Relaxed surfaces of Zr (P63/mmc)

Miller indices refer to the conventional cell with roughly a = 3.2 Å, c = 5.1 Å. A slab's termination, or an adsorbate's site, needn't be the most stable one. Unless it was free, the lattice is the bulk crystal's, which may come from another functional.

A (21-31) slab (Zr30), relaxed in PBEsol:
30
Lattice="6.0263 0 0 1.8198 7.2996 0 0 0 29.4688" pbc="T T F"
Zr 3.418 1.055 7.728
Zr 4.418 4.087 7.833
Zr 1.562 3.543 8.572
Zr 2.862 6.527 8.731
Zr 5.862 6.175 9.543
Zr 5.421 1.734 9.774
Zr 2.454 1.358 10.545
Zr 3.712 4.293 10.732
Zr 6.78 3.853 11.577
Zr 2.061 6.75 11.733
Zr 5.101 6.379 12.62
Zr 4.572 1.965 12.773
Zr 1.585 1.574 13.615
Zr 2.885 4.47 13.789
Zr 5.927 4.082 14.64
Zr 7.242 6.979 14.828
Zr 4.257 6.591 15.68
Zr 3.737 2.188 15.854
Zr 0.75 1.796 16.696
Zr 2.041 4.682 16.849
Zr 5.081 4.311 17.736
Zr 6.388 7.208 17.892
Zr 3.43 6.768 18.736
Zr 2.869 2.404 18.924
Zr 5.927 2.027 19.695
Zr 1.28 4.886 19.926
Zr 4.28 4.534 20.738
Zr 3.76 0.218 20.897
Zr 2.724 6.974 21.636
Zr 1.904 2.706 21.741

A (10-11) slab (Zr12), relaxed in PBEsol:
12
Lattice="3.1843 0 0 1.5921 5.8121 0 0 0 27.5421" pbc="T T F"
Zr 3.184 2.432 7.622
Zr 1.592 5.107 7.978
Zr 1.592 1.22 9.897
Zr 3.184 3.928 10.287
Zr 1.592 5.699 12.386
Zr 1.592 2.587 12.75
Zr 3.184 4.382 14.792
Zr 3.184 1.269 15.156
Zr 1.592 3.041 17.255
Zr 3.184 5.749 17.645
Zr 3.184 1.862 19.564
Zr 1.592 4.537 19.92

A (20-25) slab (Zr44), relaxed in PBEsol:
44
Lattice="3.1843 0 0 1.5921 17.1704 0 0 0 33.2144" pbc="T T F"
Zr 3.184 16.7 8.223
Zr 1.592 2.987 8.55
Zr 1.592 7.218 8.6
Zr 1.592 14.323 9.099
Zr 1.592 10.421 9.276
Zr 3.184 5.129 10.053
Zr 3.184 0.973 10.21
Zr 3.184 8.368 10.899
Zr 3.184 12.46 10.883
Zr 3.184 15.703 11.461
Zr 1.592 3.09 11.779
Zr 1.592 6.127 12.538
Zr 1.592 10.425 12.564
Zr 3.184 0.775 13.238
Zr 1.592 13.552 13.308
Zr 3.184 8.243 14.134
Zr 3.184 3.944 14.287
Zr 3.184 15.766 14.787
Zr 3.184 11.361 15.061
Zr 1.592 1.672 15.787
Zr 1.592 6.112 15.847
Zr 1.592 13.609 16.525
Zr 1.592 9.114 16.689
Zr 3.184 3.88 17.427
Zr 1.592 16.611 17.368
Zr 3.184 11.361 18.153
Zr 3.184 6.957 18.428
Zr 1.592 1.609 18.927
Zr 3.184 14.479 19.08
Zr 1.592 9.171 19.906
Zr 1.592 4.777 19.976
Zr 1.592 12.297 20.651
Zr 1.592 16.596 20.677
Zr 3.184 2.463 21.436
Zr 3.184 7.02 21.753
Zr 3.184 10.263 22.331
Zr 3.184 14.355 22.315
Zr 1.592 4.579 23.004
Zr 1.592 0.424 23.162
Zr 1.592 12.302 23.938
Zr 1.592 8.4 24.115
Zr 1.592 15.504 24.614
Zr 3.184 2.565 24.665
Zr 3.184 6.023 24.991

A (21-34) slab (Zr30), relaxed in PBEsol:
30
Lattice="7.523 0 0 3.4795 7.3911 0 0 0 26.8506" pbc="T T F"
Zr 1.64 0.599 7.886
Zr 4.801 0.714 8.181
Zr 7.2 2.742 8.547
Zr 3.008 3.002 8.831
Zr 5.271 5.273 9.224
Zr 8.399 5.312 9.667
Zr 7.15 0.042 9.949
Zr 3.042 0.262 10.543
Zr 5.294 2.406 10.779
Zr 8.569 2.527 11.179
Zr 3.296 4.667 11.515
Zr 6.535 4.887 12.042
Zr 8.845 6.945 12.436
Zr 4.466 7.21 12.827
Zr 3.317 1.878 13.218
Zr 6.558 2.152 13.632
Zr 8.888 4.211 14.023
Zr 4.509 4.477 14.415
Zr 6.819 6.534 14.809
Zr 10.058 6.754 15.336
Zr 1.306 1.503 15.672
Zr 4.58 1.624 16.072
Zr 6.832 3.768 16.308
Zr 2.724 3.988 16.902
Zr 4.955 6.11 17.183
Zr 8.083 6.148 17.627
Zr 6.867 1.028 18.02
Zr 2.674 1.288 18.303
Zr 5.074 3.316 18.669
Zr 8.235 3.431 18.965

A (11-22) slab (Zr24), relaxed in PBEsol:
24
Lattice="5.5154 0 0 0 6.0263 0 0 0 29.8689" pbc="T T F"
Zr 0.921 2.259 7.735
Zr 1.837 5.272 7.735
Zr 3.57 1.456 8.834
Zr 4.703 4.469 8.834
Zr 0.855 0.698 10.241
Zr 1.903 3.711 10.241
Zr 4.613 2.859 11.524
Zr 3.66 5.872 11.524
Zr 1.858 2.064 12.951
Zr 0.9 5.078 12.951
Zr 4.612 1.22 14.235
Zr 3.661 4.233 14.235
Zr 1.854 0.385 15.634
Zr 0.903 3.398 15.634
Zr 3.657 2.554 16.918
Zr 4.616 5.567 16.918
Zr 0.902 1.759 18.345
Zr 1.855 4.772 18.345
Zr 3.612 0.907 19.628
Zr 4.661 3.92 19.628
Zr 0.812 0.149 21.035
Zr 1.945 3.162 21.035
Zr 4.595 2.359 22.134
Zr 3.678 5.373 22.134

A (31-41) slab (Zr30), relaxed in PBEsol:
30
Lattice="6.0263 0 0 0.1372 9.8557 0 0 0 25.7162" pbc="T T F"
Zr 1.889 8.91 7.755
Zr 0.972 5.961 7.867
Zr 0.255 1.575 8.33
Zr 5.074 8.511 8.441
Zr 4.553 4.388 9.023
Zr 3.27 1.295 9.168
Zr 1.566 3.97 9.877
Zr 2.916 6.847 9.903
Zr 5.986 6.575 10.627
Zr 1.154 9.529 10.596
Zr 5.393 2.283 11.227
Zr 4.246 9.194 11.422
Zr 3.748 4.802 12.036
Zr 2.461 1.894 12.177
Zr 2.04 7.436 12.826
Zr 0.758 4.524 12.89
Zr 0.2 0.21 13.539
Zr 5.077 7.158 13.68
Zr 4.578 2.766 14.294
Zr 3.431 9.677 14.489
Zr 1.644 2.431 15.12
Zr 2.839 5.385 15.089
Zr 5.909 5.113 15.813
Zr 1.233 7.99 15.839
Zr 5.417 0.81 16.548
Zr 4.271 7.572 16.693
Zr 3.751 3.449 17.275
Zr 2.407 0.53 17.386
Zr 1.827 5.999 17.85
Zr 0.909 3.05 17.962

A (21-34) slab (Zr30), relaxed in PBEsol:
30
Lattice="7.523 0 0 3.4795 7.3911 0 0 0 26.5813" pbc="T T F"
Zr 4.859 6.156 7.773
Zr 3.754 0.712 8.003
Zr 6.956 0.976 8.505
Zr 1.88 3.01 8.631
Zr 4.966 3.378 9.137
Zr 7.343 5.491 9.329
Zr 2.891 5.625 9.929
Zr 1.836 0.416 10.29
Zr 5.036 0.626 10.76
Zr 7.443 2.77 10.948
Zr 3.024 2.985 11.529
Zr 5.379 5.063 11.751
Zr 8.465 5.325 12.35
Zr 10.905 7.328 12.65
Zr 2.976 0.243 13.187
Zr 5.44 2.304 13.395
Zr 8.515 2.609 13.931
Zr 3.431 4.613 14.231
Zr 6.517 4.875 14.83
Zr 8.872 6.953 15.052
Zr 4.453 7.168 15.633
Zr 3.38 1.92 15.821
Zr 6.581 2.131 16.292
Zr 9.005 4.313 16.652
Zr 4.553 4.447 17.252
Zr 6.93 6.559 17.445
Zr 10.016 6.928 17.951
Zr 1.461 1.571 18.076
Zr 4.663 1.835 18.579
Zr 7.037 3.782 18.809

A (21-32) slab (Zr30), relaxed in PBEsol:
30
Lattice="6.0263 0 0 -2.6611 7.7236 0 0 0 28.8353" pbc="T T F"
Zr -0.382 1.903 7.714
Zr -0.685 7.702 8.014
Zr 2.381 6.89 8.546
Zr -1.409 4.618 8.888
Zr 1.469 3.92 9.389
Zr 3.572 1.694 9.801
Zr 0.53 1.048 10.421
Zr 0.125 6.534 10.677
Zr 3.1 5.805 11.277
Zr -0.699 3.677 11.695
Zr 2.274 2.941 12.317
Zr 4.46 0.689 12.683
Zr -1.234 7.7 13.266
Zr 0.983 5.509 13.644
Zr 3.953 4.838 14.27
Zr 0.116 2.579 14.566
Zr 3.087 1.907 15.192
Zr 2.643 7.44 15.57
Zr -0.391 6.728 16.153
Zr 1.796 4.476 16.519
Zr -1.258 3.739 17.14
Zr 0.969 1.611 17.559
Zr 3.945 0.882 18.159
Zr 3.54 6.369 18.414
Zr 0.498 5.723 19.034
Zr 2.601 3.497 19.446
Zr -0.548 2.799 19.947
Zr 1.689 0.526 20.289
Zr 2.093 7.438 20.822
Zr -1.575 5.514 21.121

A (21-33) slab (Zr30), relaxed in PBEsol:
30
Lattice="6.0263 0 0 -0.8413 8.3827 0 0 0 27.5992" pbc="T T F"
Zr 1.397 8.142 7.81
Zr 4.43 7.196 7.887
Zr 1.466 2.6 8.538
Zr 4.496 1.567 8.58
Zr 0.642 5.678 9.219
Zr 3.672 4.583 9.4
Zr 0.658 0.206 10.281
Zr 2.853 7.49 10.398
Zr -0.133 3.108 11.011
Zr 2.958 2.091 11.157
Zr 5.078 5.964 11.893
Zr 2.079 4.994 12.023
Zr 5.044 0.532 12.928
Zr 1.201 7.976 13.059
Zr 1.236 2.508 13.814
Zr 4.224 3.483 13.785
Zr 3.417 6.398 14.54
Zr 0.416 5.459 14.671
Zr 3.38 0.997 15.576
Zr 0.381 0.027 15.706
Zr 2.502 3.9 16.442
Zr 5.593 2.883 16.589
Zr 1.765 6.884 17.201
Zr 4.802 5.785 17.318
Zr 1.788 1.408 18.199
Zr 4.818 0.313 18.38
Zr 0.964 4.424 19.019
Zr 3.993 3.391 19.061
Zr 0.188 7.178 19.712
Zr 3.221 6.232 19.789

A (10-14) slab (Zr28), relaxed in PBEsol:
28
Lattice="3.1843 0 0 0 12.1595 0 0 0 30.4711" pbc="T T F"
Zr 1.592 11.623 7.778
Zr 0 5.053 8.065
Zr 0 9.21 8.615
Zr 1.592 2.472 9.011
Zr 1.592 6.744 9.925
Zr 0 0.005 10.207
Zr 0 4.182 11.001
Zr 1.592 9.595 11.206
Zr 1.592 1.815 12.201
Zr 0 7.131 12.57
Zr 0 11.441 13.276
Zr 1.592 4.598 13.683
Zr 1.592 9.014 14.483
Zr 0 2.106 14.862
Zr 0 6.505 15.609
Zr 1.592 11.757 15.988
Zr 1.592 4.013 16.788
Zr 0 9.329 17.195
Zr 0 1.48 17.901
Zr 1.592 6.796 18.27
Zr 1.592 11.175 19.266
Zr 0 4.429 19.47
Zr 0 8.606 20.264
Zr 1.592 1.867 20.546
Zr 1.592 6.139 21.46
Zr 0 11.56 21.856
Zr 0 3.558 22.406
Zr 1.592 9.148 22.693

A (11-20) slab (Zr20), relaxed in PBEsol:
20
Lattice="5.1163 0 0 0 5.5154 0 0 0 29.3293" pbc="T T F"
Zr 3.837 1.022 7.655
Zr 1.279 4.493 7.655
Zr 1.279 1.871 9.108
Zr 3.837 3.644 9.108
Zr 3.837 0.934 10.696
Zr 1.279 4.582 10.696
Zr 1.279 1.836 12.269
Zr 3.837 3.679 12.269
Zr 3.837 0.928 13.862
Zr 1.279 4.587 13.862
Zr 1.279 1.83 15.468
Zr 3.837 3.686 15.468
Zr 3.837 0.922 17.06
Zr 1.279 4.594 17.06
Zr 1.279 1.824 18.633
Zr 3.837 3.691 18.633
Zr 3.837 0.886 20.222
Zr 1.279 4.629 20.222
Zr 1.279 1.735 21.674
Zr 3.837 3.78 21.674

A (10-12) slab (Zr16), relaxed in PBEsol:
16
Lattice="3.1843 0 0 0 7.523 0 0 0 28.7533" pbc="T T F"
Zr 1.592 7.433 7.789
Zr 1.592 3.185 8.162
Zr 0 5.52 9.458
Zr 0 1.306 9.954
Zr 1.592 3.601 11.328
Zr 1.592 6.791 11.812
Zr 0 1.608 13.157
Zr 0 4.774 13.744
Zr 1.592 7.122 15.01
Zr 1.592 2.765 15.596
Zr 0 5.105 16.941
Zr 0 0.772 17.426
Zr 1.592 3.067 18.799
Zr 1.592 6.376 19.295
Zr 0 1.188 20.592
Zr 0 4.464 20.964
